Relaxed point defects in AlAs (F-43m)

Each is one defect in a periodic cell, named by the atoms that it adds and removes. Nearby atoms may have rearranged, and its site needn't be the most stable one. Unless it was free, the lattice is the bulk crystal's, which may come from another functional.

As in place of one Al atom (Al63As65, charge +2), relaxed in r2SCAN+rVV10:
128
Lattice="-11.3306 0 11.3306 0 11.3306 11.3306 -11.3306 11.3306 0" pbc="T T T"
Al -5.668 5.669 0.014
Al -2.865 2.866 0.055
Al -8.469 8.47 0.065
Al -5.675 2.84 2.843
Al -8.484 5.648 2.846
Al -2.844 5.673 2.845
Al -5.653 8.482 2.848
Al -2.856 0.059 2.859
Al -0.056 2.865 2.865
Al -11.265 8.469 2.863
Al -8.462 11.268 2.87
As -4.248 4.246 4.251
As -7.079 7.076 4.253
As -9.91 9.914 4.277
As -12.742 12.747 4.272
Al -5.665 0.012 5.666
Al -8.487 2.84 5.655
Al -2.842 2.84 5.679
Al -11.315 5.668 5.663
Al -5.664 5.658 5.667
Al -0.014 5.669 5.668
Al -14.16 8.507 5.672
Al -8.483 8.481 5.68
Al -2.846 8.483 5.654
Al -11.328 11.33 5.695
Al -5.666 11.314 5.665
Al -8.502 14.165 5.679
As -7.081 4.246 7.083
As -9.914 7.085 7.088
As -4.25 7.077 7.081
As -12.748 9.913 7.089
As -7.084 9.916 7.087
As -15.575 12.745 7.087
As -9.909 12.751 7.089
As -12.743 15.576 7.087
Al -8.473 0.059 8.474
Al -5.654 2.84 8.49
Al -11.275 2.867 8.465
Al -2.844 5.649 8.488
Al -14.163 5.681 8.499
Al -8.486 5.673 8.488
Al -16.99 8.507 8.502
Al -11.326 8.502 8.503
Al -5.677 8.482 8.486
Al -0.064 8.471 8.47
Al -14.158 11.333 8.504
Al -8.502 11.326 8.503
Al -2.869 11.27 8.462
Al -11.333 14.158 8.505
Al -5.679 14.166 8.501
Al -8.504 16.991 8.504
As -9.917 4.271 9.917
As -12.75 7.09 9.912
As -7.085 7.085 9.916
As -15.574 9.913 9.914
As -9.915 9.917 9.916
As -4.273 9.915 9.912
As -18.392 12.747 9.92
As -12.745 12.747 9.917
As -7.087 12.751 9.91
As -15.576 15.575 9.919
As -9.911 15.575 9.913
As -12.747 18.389 9.915
As -11.333 0.017 11.33
Al -8.467 2.865 11.277
Al -11.331 5.694 11.331
Al -5.663 5.668 11.318
Al -14.159 8.502 11.336
Al -8.502 8.502 11.327
Al -2.86 8.47 11.269
Al -16.969 11.331 11.333
Al -11.33 11.33 11.331
Al -5.692 11.331 11.33
Al -14.158 14.158 11.329
Al -8.502 14.158 11.334
Al -11.33 16.968 11.332
As -12.745 4.272 12.745
As -15.576 7.085 12.747
As -9.912 7.09 12.75
As -12.747 9.917 12.747
As -7.087 9.914 12.748
As -9.916 12.747 12.746
As -4.269 12.747 12.743
As -7.084 15.575 12.745
As -9.912 18.387 12.75
As -18.387 9.914 12.752
As -21.219 12.765 12.775
As -15.575 12.751 12.752
As -18.416 15.58 12.757
As -12.749 15.575 12.75
As -15.57 18.425 12.754
As -12.753 21.23 12.758
Al -8.5 5.68 14.163
Al -11.335 8.502 14.16
Al -5.671 8.506 14.161
Al -14.159 11.326 14.159
Al -8.502 11.334 14.158
Al -16.984 14.165 14.16
Al -11.328 14.158 14.159
Al -14.158 16.991 14.158
As -12.747 7.086 15.576
As -15.576 9.916 15.577
As -9.914 9.914 15.573
As -7.085 12.745 15.576
As -18.416 12.764 15.577
As -12.752 12.751 15.574
As -21.236 15.58 15.577
As -15.581 15.59 15.579
As -9.917 15.575 15.577
As -18.411 18.42 15.582
As -12.754 18.424 15.571
As -15.57 21.245 15.571
Al -8.502 8.507 16.99
Al -11.333 11.331 16.968
Al -14.161 14.166 16.982
Al -16.997 17.003 16.996
As -12.75 9.915 18.387
As -9.919 12.747 18.391
As -15.578 12.764 18.414
As -18.413 15.59 18.412
As -12.759 15.582 18.414
As -21.239 18.425 18.422
As -15.583 18.421 18.41
As -18.422 21.245 18.421
As -12.776 12.77 21.216
As -15.578 15.582 21.234
As -18.423 18.425 21.239
As -21.236 21.231 21.238
